Computed properties of NaAgMgSiTe4 (I-4)

This crystal was modelled from Na2ZnSiSe4 (I-4; itself a constructed crystal) by replacing Se by Te, then replacing 50% of the Na by Ag in an ordered pattern, then replacing Zn by Mg.

Method
HSE06: hybrid DFT (our DFT code), gave the structure
r2SCAN: meta-GGA DFT (our DFT code), relaxed for itself
PET-OMat-S: machine-learned potential, relaxed for itself

Computing times, on virtual CPUs of a shared Intel Xeon server
Method | k-points | One run
HSE06 (our DFT code) | 3×3×3 | 4.2 min on 1 CPU
r2SCAN (our DFT code) | 5×5×5 | 3.4 min on 2 CPUs
rSCAN (VASP) | 5×5×5 | not given
TASK (GPAW) | 5×5×5 | not given
HISS (our DFT code) | 3×3×3 | 3.7 min on 1 CPU
PET-OMat-S | n/a | under 1 s on 1 CPU
One run is the wall time to compute the 8-atom cell from scratch, at fixed geometry with those k-points, plus any analysis of its bands, orbitals and charges, which differs between methods. Semilocal runs correct the energies, forces and stresses of HSE06 (our DFT code) and HISS (our DFT code) for a coarse k-mesh, and a single run's time leaves them out.

Spin-orbit coupling is left out of the properties listed below, though the crystal holds Te.

Properties
Band gap (eV): HSE06 gives 2.43, r2SCAN gives 1.88
Formation energy (eV/atom): HSE06 gives −0.564, r2SCAN gives −0.547, PET-OMat-S gives −0.453
Volume per atom (Å³): HSE06 gives 33.01, r2SCAN gives 32.88, PET-OMat-S gives 33.67
Bulk modulus (GPa): PET-OMat-S gives 29
Harmonic-mean electron mass (m_e): r2SCAN gives 0.741
Shear modulus (GPa): PET-OMat-S gives 8

In HSE06 the gap is nearly direct. Local-orbital LDA in the program CP2K disagrees on the harmonic-mean electron mass, giving 0.146 m_e.

Stability
At 0 K, HSE06 finds no imaginary vibration at the zone centre, though PBEsol in our DFT code finds a vibration that is very soft or unstable.

Structure
The crystal is tetragonal (I-4). Its primitive cell in extended XYZ format, in Å:
8
Lattice="-3.417 3.417 5.6545 3.417 -3.417 5.6545 3.417 3.417 -5.6545" pbc="T T T"
Ag 0 0 0
Na 3.417 0 2.827
Si 0 3.417 2.827
Mg 0 0 5.655
Te 1.944 -1.455 7.061
Te 1.962 1.473 -1.406
Te 1.473 4.872 1.406
Te 1.455 1.944 4.248

Na has 4 Te at 3.11 Å; Mg has 4 Te at 2.81 Å; Si has 4 Te at 2.51 Å.